Relaxed structures: P6/mmm CoSn(0001) on R-3m Ba3V2O8(0001)

4 cells of CoSn(0001) on 3 of Ba3V2O8(0001), with [2-1-10] along [10-10]; the film is strained by −4.8% and −4.8% in the plane and +2.8% along its normal. The learned potential PET-MAD placed the film on the substrate, for up to three pairs of terminations. DFT then relaxed up to 6 Å on each side of the interface, with the rest of the substrate held and the rest of the film rigid, and the same atoms of each slab alone.

The interface (27 Ba, 36 Co, 72 O, 36 Sn and 18 V atoms), relaxed in r2SCAN+rVV10:
189
Lattice="0 9.9606 0 -8.6261 -4.9803 0 0 0 48" pbc="T T F"
Ba -5.745 -0.002 7.384
Ba -8.62 4.979 7.384
Ba -2.87 4.979 7.384
O -7.123 -2.504 7.846
O -2.897 0.064 7.832
O -7.234 2.442 7.843
O -1.483 2.442 7.843
O -4.248 2.477 7.846
O -5.773 5.044 7.832
O -0.022 5.044 7.832
O -4.359 7.423 7.843
O -1.373 7.457 7.846
V -2.875 1.658 8.434
V -5.75 6.638 8.434
V 0.001 6.638 8.434
Ba -8.625 -1.654 9.924
Ba -2.874 -1.654 9.924
O -5.752 -0.006 9.85
Ba -5.75 3.327 9.924
O -2.876 4.974 9.85
O -0.001 9.954 9.85
O -8.625 1.642 10.146
O -2.874 1.642 10.146
O -5.749 6.622 10.146
V -5.751 0 11.561
V 0 0 11.561
V -2.876 4.98 11.561
O -7.15 -0.808 12.127
O -4.352 -0.808 12.127
O -1.399 -0.808 12.127
O -5.751 1.616 12.127
O 0 1.615 12.127
O -7.227 4.173 12.127
O -4.274 4.173 12.127
O -1.476 4.173 12.127
O -2.875 6.596 12.127
Ba -5.751 -3.32 12.702
Ba -2.875 1.66 12.702
Ba 0 6.64 12.702
Ba -2.875 -1.66 14.333
Ba -5.751 3.32 14.333
Ba 0 3.32 14.333
O -7.227 -4.173 14.908
O -5.751 -1.615 14.908
O -7.15 0.808 14.908
O -4.352 0.808 14.908
O -1.399 0.808 14.908
O -2.875 3.365 14.908
O -4.274 5.788 14.908
O -1.476 5.788 14.908
O 0 8.345 14.908
V -5.751 0 15.491
V 0 0 15.491
V -2.875 4.98 15.491
O -2.875 -1.66 16.936
O -5.751 3.32 16.936
O 0 3.32 16.936
Ba -5.751 -3.32 17.065
Ba -2.875 1.66 17.065
Ba 0 6.64 17.065
O -5.751 0 17.195
O 0 0 17.195
O -2.875 4.98 17.195
V -2.875 -1.66 18.64
V -5.751 3.32 18.64
V 0 3.32 18.64
O -7.227 -2.468 19.223
O -4.274 -2.468 19.223
O -2.875 -0.045 19.223
O -7.15 2.512 19.223
O -4.352 2.512 19.223
O -1.399 2.512 19.223
O -5.751 4.936 19.223
O 0 4.936 19.223
O -1.476 7.493 19.223
Ba -5.751 0 19.797
Ba 0 0 19.797
Ba -2.875 4.98 19.797
Ba -5.751 -3.32 21.428
Ba -2.875 1.66 21.428
Ba 0 6.64 21.428
O -7.227 -0.852 22.003
O -4.274 -0.852 22.003
O -1.476 -0.852 22.003
O -5.751 1.705 22.003
O 0 1.705 22.003
O -7.15 4.128 22.003
O -4.352 4.128 22.003
O -1.399 4.128 22.003
O -2.875 6.685 22.003
V -2.876 -1.66 22.575
V -5.751 3.32 22.553
V 0 3.32 22.575
O -5.751 -2.924 24.091
O -2.539 1.465 24.095
O -0.346 6.442 24.09
Ba -5.747 -0.099 24.189
Ba -0.092 0.054 24.19
O -5.748 3.32 24.241
Ba -2.791 5.028 24.189
O -2.876 -1.657 24.275
O -0.003 3.319 24.275
V -5.753 -3.269 25.768
V -2.836 1.637 25.773
V -0.047 6.615 25.766
O -7.219 0.886 26.181
O -4.291 0.891 26.188
O -8.592 3.269 26.18
O -2.913 3.271 26.186
O -7.13 5.809 26.183
O -4.379 5.805 26.184
O -5.751 -1.788 26.725
O -1.554 0.896 26.731
Ba -5.759 3.323 26.682
O -1.329 5.877 26.724
Ba 0 3.323 26.819
Ba -2.877 8.299 26.819
Sn -5.756 -1.658 29.152
Sn -1.454 0.84 29.15
Sn -1.44 5.817 29.153
Co -7.874 -2.973 29.882
Co -7.894 -0.398 29.88
Co -3.589 -0.427 29.884
Sn -5.751 3.322 29.946
Co -1.428 3.323 29.884
Co -3.606 7.029 29.88
Co -1.366 8.307 29.882
Co -5.716 0.787 29.953
Co -7.92 2.02 29.962
Co -3.566 2.055 29.952
Co -7.94 4.581 29.951
Co -3.536 4.555 29.955
Co -5.713 5.851 29.963
Sn -8.595 -1.685 31.963
Sn -7.168 0.785 32.017
Sn -4.272 0.79 32.014
Sn -8.616 3.298 32.019
Sn -2.823 3.298 32.014
Sn -7.168 5.807 32.019
Sn -4.267 5.81 32.018
Sn -2.842 8.28 31.963
Co -7.878 -2.923 34.136
Sn -5.719 -1.682 34.12
Co -7.878 -0.441 34.131
Co -3.561 -0.44 34.134
Co -5.72 0.808 34.14
Sn -1.407 0.809 34.122
Co -7.875 2.052 34.14
Co -3.562 2.053 34.135
Sn -5.719 3.299 34.11
Co -1.403 3.298 34.134
Co -7.876 4.544 34.137
Co -3.562 4.544 34.14
Co -5.718 5.789 34.14
Sn -1.406 5.789 34.12
Co -3.559 7.038 34.131
Co -1.411 8.279 34.135
Sn -8.595 -1.682 36.286
Sn -7.159 0.809 36.286
Sn -4.282 0.808 36.286
Sn -8.595 3.298 36.286
Sn -2.846 3.3 36.286
Sn -7.159 5.79 36.286
Sn -4.282 5.789 36.286
Sn -2.846 8.28 36.286
Co -7.88 -2.927 38.418
Co -7.881 -0.436 38.416
Co -3.567 -0.437 38.418
Co -5.721 0.809 38.415
Co -7.88 2.053 38.418
Co -3.568 2.054 38.416
Co -1.408 3.299 38.415
Co -7.881 4.545 38.416
Co -3.567 4.543 38.418
Co -5.721 5.789 38.415
Co -3.568 7.035 38.416
Co -1.408 8.279 38.415
Sn -5.724 -1.682 38.491
Sn -1.411 0.808 38.491
Sn -5.724 3.299 38.491
Sn -1.411 5.789 38.491
Sn -8.596 -1.682 40.638
Sn -7.159 0.808 40.636
Sn -4.283 0.808 40.638
Sn -8.596 3.298 40.638
Sn -2.846 3.298 40.636
Sn -7.159 5.789 40.636
Sn -4.283 5.789 40.638
Sn -2.846 8.279 40.636

The strained slab of P6/mmm CoSn(0001) alone (36 Co and 36 Sn atoms), relaxed in r2SCAN+rVV10:
72
Lattice="0 9.9606 0 -8.6261 -4.9803 0 0 0 25.6" pbc="T T F"
Sn -5.761 -1.629 7.205
Sn -1.448 0.861 7.205
Sn -5.761 3.351 7.206
Sn -1.449 5.841 7.206
Co -7.887 -2.926 7.724
Co -7.92 -0.406 7.72
Co -3.574 -0.436 7.724
Co -5.721 0.855 7.725
Co -7.886 2.054 7.725
Co -3.606 2.084 7.719
Co -1.407 3.345 7.725
Co -3.574 4.544 7.725
Co -7.92 4.574 7.719
Co -5.72 5.836 7.725
Co -3.607 7.064 7.72
Co -1.408 8.326 7.725
Sn -8.601 -1.67 9.797
Sn -7.164 0.82 9.797
Sn -4.288 0.821 9.797
Sn -8.601 3.311 9.797
Sn -2.851 3.31 9.797
Sn -7.165 5.8 9.796
Sn -4.289 5.801 9.797
Sn -2.852 8.29 9.797
Co -7.883 -2.915 11.931
Sn -5.727 -1.669 11.911
Co -7.883 -0.424 11.928
Co -3.57 -0.425 11.931
Co -5.727 0.821 11.931
Sn -1.414 0.821 11.911
Co -7.883 2.066 11.931
Co -3.57 2.066 11.928
Sn -5.727 3.311 11.911
Co -1.414 3.311 11.931
Co -7.883 4.556 11.928
Co -3.57 4.556 11.931
Co -5.727 5.801 11.931
Sn -1.414 5.801 11.91
Co -3.57 7.046 11.928
Co -1.414 8.291 11.931
Sn -8.602 -1.669 14.078
Sn -7.166 0.822 14.078
Sn -4.289 0.821 14.078
Sn -8.602 3.311 14.078
Sn -2.853 3.312 14.078
Sn -7.166 5.802 14.078
Sn -4.289 5.801 14.078
Sn -2.853 8.292 14.078
Co -7.887 -2.915 16.21
Co -7.888 -0.423 16.208
Co -3.574 -0.425 16.21
Co -5.729 0.821 16.207
Co -7.887 2.066 16.21
Co -3.575 2.067 16.208
Co -1.416 3.312 16.207
Co -7.888 4.557 16.208
Co -3.574 4.556 16.21
Co -5.729 5.802 16.207
Co -3.575 7.047 16.208
Co -1.416 8.292 16.207
Sn -5.731 -1.669 16.282
Sn -1.418 0.821 16.282
Sn -5.731 3.311 16.282
Sn -1.418 5.801 16.282
Sn -8.604 -1.669 18.43
Sn -7.166 0.821 18.428
Sn -4.291 0.821 18.43
Sn -8.604 3.311 18.43
Sn -2.853 3.311 18.428
Sn -7.166 5.801 18.428
Sn -4.291 5.801 18.43
Sn -2.853 8.291 18.428

The interface (27 Ba, 36 Co, 72 O, 36 Sn and 18 V atoms), relaxed in r2SCAN+rVV10:
189
Lattice="0 9.9606 0 -8.6261 -4.9803 0 0 0 48" pbc="T T F"
Ba -5.745 -0.002 7.058
Ba -8.62 4.979 7.058
Ba -2.87 4.979 7.058
O -7.123 -2.504 7.521
O -2.897 0.064 7.507
O -7.234 2.442 7.517
O -1.483 2.442 7.517
O -4.248 2.477 7.521
O -5.773 5.044 7.507
O -0.022 5.044 7.507
O -4.359 7.423 7.517
O -1.373 7.457 7.521
V -2.875 1.658 8.108
V -5.75 6.638 8.108
V 0.001 6.638 8.108
O -5.752 -0.006 9.525
O -2.876 4.974 9.525
O -0.001 9.954 9.525
Ba -8.625 -1.654 9.598
Ba -2.874 -1.654 9.598
Ba -5.75 3.327 9.598
O -8.625 1.642 9.82
O -2.874 1.642 9.82
O -5.749 6.622 9.82
V -5.751 0 11.235
V 0 0 11.235
V -2.876 4.98 11.235
O -7.15 -0.808 11.802
O -4.352 -0.808 11.802
O -1.399 -0.808 11.802
O -5.751 1.616 11.802
O 0 1.615 11.802
O -7.227 4.173 11.802
O -4.274 4.173 11.802
O -1.476 4.173 11.802
O -2.875 6.596 11.802
Ba -5.751 -3.32 12.376
Ba -2.875 1.66 12.376
Ba 0 6.64 12.376
Ba -2.875 -1.66 14.008
Ba -5.751 3.32 14.008
Ba 0 3.32 14.008
O -7.227 -4.173 14.582
O -5.751 -1.615 14.582
O -7.15 0.808 14.582
O -4.352 0.808 14.582
O -1.399 0.808 14.582
O -2.875 3.365 14.582
O -4.274 5.788 14.582
O -1.476 5.788 14.582
O 0 8.345 14.582
V -5.751 0 15.165
V 0 0 15.165
V -2.875 4.98 15.165
O -2.875 -1.66 16.61
O -5.751 3.32 16.61
O 0 3.32 16.61
Ba -5.751 -3.32 16.74
Ba -2.875 1.66 16.74
Ba 0 6.64 16.74
O -5.751 0 16.869
O 0 0 16.869
O -2.875 4.98 16.869
V -2.875 -1.66 18.314
V -5.751 3.32 18.314
V 0 3.32 18.314
O -7.227 -2.468 18.897
O -4.274 -2.468 18.897
O -2.875 -0.045 18.897
O -7.15 2.512 18.897
O -4.352 2.512 18.897
O -1.399 2.512 18.897
O -5.751 4.936 18.897
O 0 4.936 18.897
O -1.476 7.493 18.897
Ba -5.751 0 19.472
Ba 0 0 19.472
Ba -2.875 4.98 19.472
Ba -5.751 -3.32 21.103
Ba -2.875 1.66 21.103
Ba 0 6.64 21.103
O -7.227 -0.852 21.677
O -4.274 -0.852 21.677
O -1.476 -0.852 21.677
O -5.751 1.705 21.677
O 0 1.705 21.677
O -7.15 4.128 21.677
O -4.352 4.128 21.677
O -1.399 4.128 21.677
O -2.875 6.685 21.677
V -2.875 -1.66 22.241
V -5.751 3.32 22.241
V 0 3.321 22.239
O -8.625 1.664 23.682
O -2.875 1.655 23.682
O -5.737 6.636 23.709
Ba -8.604 -4.966 23.876
O -8.613 -1.666 23.946
Ba -5.748 -0.03 23.877
O -5.749 3.331 23.948
Ba -2.908 4.997 23.877
O -2.883 8.295 23.948
V -2.875 1.659 25.389
V -5.748 6.639 25.425
V 0 6.641 25.389
O -7.176 -4.051 26.008
O -5.668 -1.722 26.012
O -7.269 0.815 25.987
O -1.521 0.812 25.99
O -4.286 0.91 25.99
O -8.573 3.257 25.99
O -2.818 3.257 25.986
O -4.406 5.768 26.02
O -1.411 5.888 25.986
Ba -2.84 -1.636 26.403
Ba -5.753 3.276 26.401
Ba -0.034 3.338 26.395
Sn -2.977 1.701 29.746
Sn -0.101 6.68 29.748
Sn -7.28 -0.782 29.795
Sn -4.423 -0.786 29.784
Sn -0.104 1.687 29.793
Sn -7.298 4.195 29.783
Sn -4.404 4.195 29.795
Sn -2.975 6.67 29.793
Sn -5.852 -3.281 31.904
Sn -1.54 -0.792 31.893
Sn -5.851 1.702 31.894
Sn -1.536 4.189 31.896
Co -8.01 -4.528 31.982
Co -8.009 -2.036 31.981
Co -3.695 -2.035 31.985
Co -5.851 -0.788 31.983
Co -8.01 0.46 31.981
Co -3.693 0.459 31.975
Co -1.545 1.699 31.981
Co -8.011 2.941 31.975
Co -3.692 2.94 31.982
Co -5.853 4.189 31.985
Co -3.693 5.434 31.98
Co -1.534 6.68 31.982
Sn -7.29 -0.79 34.1
Sn -4.413 -0.789 34.099
Sn -2.977 1.699 34.103
Sn -0.102 1.7 34.099
Sn -7.29 4.188 34.1
Sn -4.413 4.189 34.1
Sn -2.975 6.68 34.1
Sn -0.1 6.681 34.102
Sn -5.853 -3.281 36.248
Co -8.009 -2.035 36.25
Sn -1.54 -0.79 36.248
Co -3.696 0.455 36.25
Sn -5.853 1.7 36.248
Co -8.009 2.945 36.25
Sn -1.54 4.19 36.248
Co -3.696 5.435 36.25
Co -8.009 -4.526 36.251
Co -3.696 -2.036 36.251
Co -5.851 -0.79 36.25
Co -8.009 0.454 36.251
Co -1.538 1.7 36.25
Co -3.696 2.944 36.251
Co -5.851 4.19 36.25
Co -1.538 6.68 36.25
Sn -7.287 -0.79 38.383
Sn -4.412 -0.789 38.382
Sn -2.974 1.701 38.383
Sn -0.099 1.701 38.382
Sn -7.287 4.191 38.383
Sn -4.412 4.191 38.382
Sn -2.974 6.681 38.383
Sn -0.099 6.681 38.382
Co -8.008 -4.527 40.455
Co -8.016 -2.034 40.457
Co -3.695 -2.037 40.455
Co -5.85 -0.783 40.456
Co -8.008 0.453 40.455
Co -3.703 0.457 40.457
Co -1.537 1.707 40.456
Co -8.016 2.947 40.457
Co -3.695 2.943 40.455
Co -5.85 4.197 40.456
Co -3.703 5.437 40.457
Co -1.537 6.687 40.456
Sn -5.856 -3.272 41.032
Sn -1.543 -0.782 41.032
Sn -5.856 1.708 41.032
Sn -1.543 4.198 41.032

The strained slab of P6/mmm CoSn(0001) alone (36 Co and 36 Sn atoms), relaxed in r2SCAN+rVV10:
72
Lattice="0 9.9606 0 -8.6261 -4.9803 0 0 0 25.6" pbc="T T F"
Sn -7.288 -0.791 7.18
Sn -4.413 -0.793 7.18
Sn -2.975 1.699 7.18
Sn -0.1 1.697 7.18
Sn -7.288 4.189 7.18
Sn -4.413 4.187 7.18
Sn -2.975 6.679 7.18
Sn -0.1 6.677 7.18
Sn -5.851 -3.283 9.303
Sn -1.538 -0.792 9.303
Sn -5.851 1.698 9.303
Sn -1.538 4.188 9.303
Co -8.008 -4.528 9.383
Co -8.008 -2.037 9.379
Co -3.694 -2.038 9.383
Co -5.851 -0.792 9.383
Co -8.008 0.453 9.383
Co -3.695 0.453 9.379
Co -1.538 1.698 9.383
Co -8.008 2.943 9.379
Co -3.694 2.943 9.383
Co -5.851 4.188 9.383
Co -3.695 5.433 9.379
Co -1.538 6.678 9.383
Sn -7.289 -0.793 11.504
Sn -4.413 -0.792 11.503
Sn -2.976 1.697 11.504
Sn -0.1 1.698 11.503
Sn -7.289 4.187 11.504
Sn -4.413 4.188 11.503
Sn -2.976 6.678 11.504
Sn -0.1 6.678 11.503
Co -8.009 -4.529 13.654
Sn -5.853 -3.283 13.651
Co -8.009 -2.038 13.653
Co -3.696 -2.039 13.654
Co -5.85 -0.792 13.653
Sn -1.54 -0.793 13.651
Co -8.009 0.451 13.654
Co -3.696 0.452 13.653
Sn -5.853 1.697 13.651
Co -1.537 1.698 13.653
Co -8.009 2.942 13.653
Co -3.696 2.942 13.654
Co -5.85 4.188 13.653
Sn -1.54 4.187 13.651
Co -3.696 5.433 13.653
Co -1.537 6.678 13.653
Sn -7.287 -0.792 15.786
Sn -4.412 -0.792 15.785
Sn -2.974 1.698 15.786
Sn -0.099 1.698 15.785
Sn -7.287 4.188 15.786
Sn -4.412 4.188 15.785
Sn -2.974 6.678 15.786
Sn -0.099 6.678 15.785
Co -8.008 -4.53 17.858
Co -8.015 -2.036 17.86
Co -3.695 -2.04 17.858
Co -5.849 -0.786 17.859
Co -8.008 0.451 17.858
Co -3.702 0.454 17.86
Co -1.536 1.704 17.859
Co -8.015 2.944 17.86
Co -3.695 2.941 17.858
Co -5.849 4.195 17.859
Co -3.702 5.434 17.86
Co -1.536 6.685 17.859
Sn -5.856 -3.275 18.435
Sn -1.542 -0.785 18.435
Sn -5.856 1.705 18.435
Sn -1.542 4.196 18.435

The interface (27 Ba, 36 Co, 72 O, 36 Sn and 18 V atoms), relaxed in r2SCAN+rVV10:
189
Lattice="0 9.9606 0 -8.6261 -4.9803 0 0 0 50.4" pbc="T T F"
Ba -5.745 -0.002 7.616
Ba -8.62 4.979 7.616
Ba -2.87 4.979 7.616
O -7.123 -2.504 8.078
O -2.897 0.064 8.065
O -7.234 2.442 8.075
O -1.483 2.442 8.075
O -4.248 2.477 8.078
O -5.773 5.044 8.065
O -0.022 5.044 8.065
O -4.359 7.423 8.075
O -1.373 7.457 8.078
V -2.875 1.658 8.666
V -5.75 6.638 8.666
V 0.001 6.638 8.666
O -5.752 -0.006 10.082
O -2.876 4.974 10.082
O -0.001 9.954 10.082
Ba -8.625 -1.654 10.156
Ba -2.874 -1.654 10.156
Ba -5.75 3.327 10.156
O -8.625 1.642 10.378
O -2.874 1.642 10.378
O -5.749 6.622 10.378
V -5.751 0 11.793
V 0 0 11.793
V -2.876 4.98 11.793
O -7.15 -0.808 12.36
O -4.352 -0.808 12.36
O -1.399 -0.808 12.36
O -5.751 1.616 12.36
O 0 1.615 12.36
O -7.227 4.173 12.36
O -4.274 4.173 12.36
O -1.476 4.173 12.36
O -2.875 6.596 12.36
Ba -5.751 -3.32 12.934
Ba -2.875 1.66 12.934
Ba 0 6.64 12.934
Ba -2.875 -1.66 14.565
Ba -5.751 3.32 14.565
Ba 0 3.32 14.565
O -7.227 -4.173 15.14
O -5.751 -1.615 15.14
O -7.15 0.808 15.14
O -4.352 0.808 15.14
O -1.399 0.808 15.14
O -2.875 3.365 15.14
O -4.274 5.788 15.14
O -1.476 5.788 15.14
O 0 8.345 15.14
V -5.751 0 15.723
V 0 0 15.723
V -2.875 4.98 15.723
O -2.875 -1.66 17.168
O -5.751 3.32 17.168
O 0 3.32 17.168
Ba -5.751 -3.32 17.297
Ba -2.875 1.66 17.297
Ba 0 6.64 17.297
O -5.751 0 17.427
O 0 0 17.427
O -2.875 4.98 17.427
V -2.875 -1.66 18.872
V -5.751 3.32 18.872
V 0 3.32 18.872
O -7.227 -2.468 19.455
O -4.274 -2.468 19.455
O -2.875 -0.045 19.455
O -7.15 2.512 19.455
O -4.352 2.512 19.455
O -1.399 2.512 19.455
O -5.751 4.936 19.455
O 0 4.936 19.455
O -1.476 7.493 19.455
Ba -5.751 0 20.029
Ba 0 0 20.029
Ba -2.875 4.98 20.029
Ba -5.751 -3.32 21.661
Ba -2.875 1.66 21.661
Ba 0 6.64 21.661
O -7.227 -0.852 22.235
O -4.274 -0.852 22.235
O -1.476 -0.852 22.235
O -5.751 1.705 22.235
O 0 1.705 22.235
O -7.15 4.128 22.235
O -4.352 4.128 22.235
O -1.399 4.128 22.235
O -2.875 6.685 22.235
V -2.876 -1.66 22.799
V -5.75 3.319 22.808
V 0 3.321 22.8
O -2.926 1.693 24.23
O -8.584 1.653 24.253
O -5.724 6.608 24.252
Ba -5.78 0.006 24.445
Ba -8.589 4.959 24.429
Ba -2.897 4.998 24.438
O -8.613 -1.66 24.507
O -5.761 3.325 24.518
O -2.868 8.294 24.505
V -2.894 1.675 25.936
V -8.621 1.652 25.966
V -5.738 6.633 25.965
O -5.649 -1.727 26.541
O -1.531 0.816 26.511
O -2.81 3.263 26.549
O -1.435 5.921 26.533
O -7.175 -4.046 26.555
O -7.289 0.784 26.58
O -4.298 0.928 26.552
O -8.546 3.257 26.557
O -4.416 5.747 26.574
Ba -2.835 -1.599 26.962
Ba -0.037 3.249 26.968
Ba -5.754 3.329 27.011
Sn -3.516 2.023 30.103
Sn -7.874 4.54 30.102
Sn -7.779 -0.359 30.159
Sn -3.579 6.921 30.157
Sn -6.406 -2.939 31.825
Sn -2.094 -0.455 31.807
Sn -6.402 2.043 31.825
Sn -2.087 4.528 31.825
Co -8.595 -4.126 32.181
Co -8.587 -1.742 32.19
Co -4.277 -1.65 32.209
Co -6.324 -0.449 32.218
Co -4.273 0.729 32.191
Co -8.596 0.862 32.217
Co -2.024 2.041 32.181
Co -8.604 3.229 32.19
Co -4.28 3.327 32.193
Co -6.353 4.524 32.192
Co -4.296 5.69 32.206
Co -2.033 7.016 32.208
Sn -7.84 -0.45 34.284
Sn -3.523 2.033 34.277
Sn -0.652 2.043 34.345
Sn -7.851 4.532 34.277
Sn -3.537 7.003 34.284
Sn -4.958 -0.455 34.358
Sn -4.977 4.512 34.354
Sn -0.658 7.024 34.358
Co -8.565 -4.192 36.45
Sn -6.409 -2.946 36.447
Co -8.565 -1.701 36.449
Co -4.252 -1.702 36.45
Co -6.406 -0.456 36.449
Sn -2.096 -0.456 36.447
Co -8.565 0.788 36.45
Co -4.252 0.789 36.449
Sn -6.409 2.034 36.447
Co -2.093 2.035 36.449
Co -8.565 3.279 36.449
Co -4.252 3.279 36.45
Co -6.406 4.525 36.449
Sn -2.096 4.524 36.447
Co -4.252 5.769 36.449
Co -2.093 7.015 36.449
Sn -7.844 -0.456 38.545
Sn -3.531 2.034 38.545
Sn -7.844 4.524 38.545
Sn -3.531 7.014 38.545
Sn -4.967 -0.455 38.628
Sn -0.654 2.035 38.628
Sn -4.967 4.525 38.628
Sn -0.654 7.015 38.628
Co -8.538 -4.244 40.701
Co -4.224 -1.753 40.701
Co -8.538 -1.655 40.698
Co -6.462 -0.46 40.7
Co -8.538 0.737 40.701
Co -4.225 0.836 40.698
Co -2.149 2.031 40.7
Co -4.224 3.227 40.701
Co -8.538 3.326 40.698
Co -6.462 4.521 40.7
Co -4.225 5.816 40.698
Co -2.149 7.011 40.7
Sn -6.41 -2.95 41.068
Sn -2.097 -0.459 41.068
Sn -6.41 2.031 41.068
Sn -2.097 4.521 41.068
Sn -4.968 -0.46 42.778
Sn -0.655 2.03 42.778
Sn -4.968 4.521 42.778
Sn -0.655 7.011 42.778

The strained slab of P6/mmm CoSn(0001) alone (36 Co and 36 Sn atoms), relaxed in r2SCAN+rVV10:
72
Lattice="0 9.9606 0 -8.6261 -4.9803 0 0 0 25.92" pbc="T T F"
Sn -7.842 -0.457 6.636
Sn -3.53 2.033 6.635
Sn -7.842 4.524 6.635
Sn -3.531 7.013 6.636
Sn -6.404 -2.942 8.34
Sn -2.091 -0.452 8.34
Sn -6.404 2.038 8.34
Sn -2.091 4.528 8.34
Co -8.593 -4.134 8.71
Co -8.596 -1.758 8.703
Co -4.28 -1.644 8.71
Co -6.339 -0.453 8.709
Co -4.283 0.732 8.703
Co -8.593 0.846 8.71
Co -2.026 2.037 8.709
Co -8.596 3.222 8.703
Co -4.28 3.336 8.71
Co -6.34 4.527 8.71
Co -4.283 5.712 8.704
Co -2.026 7.017 8.709
Sn -7.843 -0.456 10.792
Sn -3.53 2.034 10.792
Sn -7.844 4.524 10.792
Sn -3.53 7.015 10.792
Sn -4.967 -0.455 10.864
Sn -0.654 2.036 10.864
Sn -4.967 4.525 10.864
Sn -0.654 7.016 10.864
Co -8.564 -4.192 12.961
Sn -6.408 -2.946 12.958
Co -8.564 -1.701 12.96
Co -4.251 -1.702 12.961
Co -6.405 -0.455 12.96
Sn -2.095 -0.456 12.958
Co -8.564 0.789 12.961
Co -4.251 0.789 12.96
Sn -6.408 2.035 12.958
Co -2.092 2.035 12.96
Co -8.564 3.28 12.96
Co -4.251 3.279 12.961
Co -6.405 4.525 12.96
Sn -2.095 4.525 12.958
Co -4.251 5.77 12.96
Co -2.092 7.015 12.96
Sn -7.843 -0.456 15.056
Sn -4.966 -0.455 15.14
Sn -3.53 2.034 15.056
Sn -0.653 2.035 15.14
Sn -7.843 4.524 15.056
Sn -4.966 4.525 15.14
Sn -3.53 7.015 15.056
Sn -0.653 7.016 15.14
Co -8.537 -4.243 17.212
Co -4.224 -1.753 17.212
Co -8.537 -1.654 17.209
Co -6.461 -0.459 17.211
Co -8.537 0.737 17.212
Co -4.224 0.836 17.209
Co -2.148 2.031 17.211
Co -4.224 3.227 17.212
Co -8.537 3.326 17.209
Co -6.461 4.521 17.211
Co -4.224 5.816 17.209
Co -2.148 7.011 17.211
Sn -6.409 -2.949 17.579
Sn -2.096 -0.459 17.579
Sn -6.409 2.031 17.579
Sn -2.096 4.521 17.579
Sn -4.967 -0.459 19.29
Sn -0.654 2.031 19.29
Sn -4.967 4.521 19.29
Sn -0.654 7.011 19.29
